Relaxed structures from a DFT study of the reaction Ru(chd)(CO)3* → Ru(cyclo[CH2CHCHCHCHCH])(CO)3* + H* on Ru(0001) precovered with 10.1 H per nm²

They can include metastable forms and reference structures, such as a clean host or a free molecule. Learned potentials proposed many of the starting structures, and made any amorphous part.

A slab (H16Ru100), relaxed in rev-vdW-DF2 with the first 50 atoms held:
116
Lattice="13.5531 0 0 -6.7765 11.7373 0 0 0 25" pbc="T T F"
Ru 0 1.565 6
Ru 2.711 1.565 6
Ru 5.421 1.565 6
Ru 8.132 1.565 6
Ru 10.842 1.565 6
Ru -1.355 3.912 6
Ru 1.355 3.912 6
Ru 4.066 3.912 6
Ru 6.777 3.912 6
Ru 9.487 3.912 6
Ru -2.711 6.26 6
Ru 0 6.26 6
Ru 2.711 6.26 6
Ru 5.421 6.26 6
Ru 8.132 6.26 6
Ru -4.066 8.607 6
Ru -1.355 8.607 6
Ru 1.355 8.607 6
Ru 4.066 8.607 6
Ru 6.776 8.607 6
Ru -5.421 10.955 6
Ru -2.711 10.955 6
Ru 0 10.955 6
Ru 2.711 10.955 6
Ru 5.421 10.955 6
Ru 1.355 0.782 8.138
Ru 4.066 0.782 8.138
Ru 6.777 0.782 8.138
Ru 9.487 0.782 8.138
Ru 12.198 0.782 8.138
Ru 0 3.13 8.138
Ru 2.711 3.13 8.138
Ru 5.421 3.13 8.138
Ru 8.132 3.13 8.138
Ru 10.843 3.13 8.138
Ru -1.355 5.477 8.138
Ru 1.355 5.477 8.138
Ru 4.066 5.477 8.138
Ru 6.777 5.477 8.138
Ru 9.487 5.477 8.138
Ru -2.711 7.825 8.138
Ru 0 7.825 8.138
Ru 2.711 7.825 8.138
Ru 5.421 7.825 8.138
Ru 8.132 7.825 8.138
Ru -4.066 10.172 8.138
Ru -1.355 10.172 8.138
Ru 1.355 10.172 8.138
Ru 4.066 10.172 8.138
Ru 6.777 10.172 8.138
Ru 9.494 3.907 10.248
Ru 2.71 10.959 10.249
Ru -0.004 1.567 10.257
Ru 2.712 1.561 10.264
Ru 5.426 1.562 10.268
Ru 8.136 1.565 10.264
Ru 10.843 1.564 10.266
Ru -1.354 3.905 10.262
Ru 1.356 3.911 10.257
Ru 4.07 3.911 10.27
Ru 6.779 3.909 10.264
Ru -2.708 6.257 10.265
Ru -0.004 6.261 10.259
Ru 2.71 6.259 10.274
Ru 5.424 6.259 10.27
Ru 8.135 6.258 10.266
Ru -4.065 8.607 10.264
Ru -1.356 8.609 10.26
Ru 1.355 8.609 10.264
Ru 4.067 8.608 10.266
Ru 6.776 8.608 10.267
Ru -5.42 10.956 10.264
Ru -2.708 10.954 10.263
Ru 0.004 10.951 10.264
Ru 5.418 10.954 10.268
Ru 1.319 0.805 12.342
Ru 9.497 0.776 12.322
Ru 12.204 0.777 12.323
Ru 0.012 3.116 12.348
Ru 8.168 3.136 12.338
Ru 10.827 3.118 12.349
Ru 9.474 5.448 12.338
Ru 1.393 10.188 12.344
Ru 4.042 10.196 12.342
Ru 4.046 0.794 12.395
Ru 6.816 0.774 12.368
Ru 2.679 3.125 12.358
Ru 5.445 3.141 12.394
Ru -1.355 5.456 12.365
Ru 1.351 5.456 12.357
Ru 4.063 5.477 12.393
Ru 6.798 5.462 12.365
Ru -2.705 7.798 12.389
Ru 0.02 7.811 12.387
Ru 2.715 7.843 12.364
Ru 5.402 7.838 12.395
Ru 8.13 7.8 12.392
Ru -4.086 10.182 12.392
Ru -1.337 10.186 12.39
Ru 6.766 10.205 12.367
H 2.684 0.013 13.421
H 5.436 0 13.416
H 4.051 2.339 13.417
H 6.832 2.34 13.415
H -1.358 3.872 13.423
H 2.664 4.67 13.432
H 5.441 4.684 13.436
H -1.351 7.026 13.432
H 6.79 7.038 13.423
H 9.489 7.016 13.423
H 1.338 7.053 13.426
H 4.065 7.068 13.437
H -5.426 9.404 13.418
H -2.71 9.389 13.402
H 0.021 9.401 13.407
H 5.397 9.439 13.416
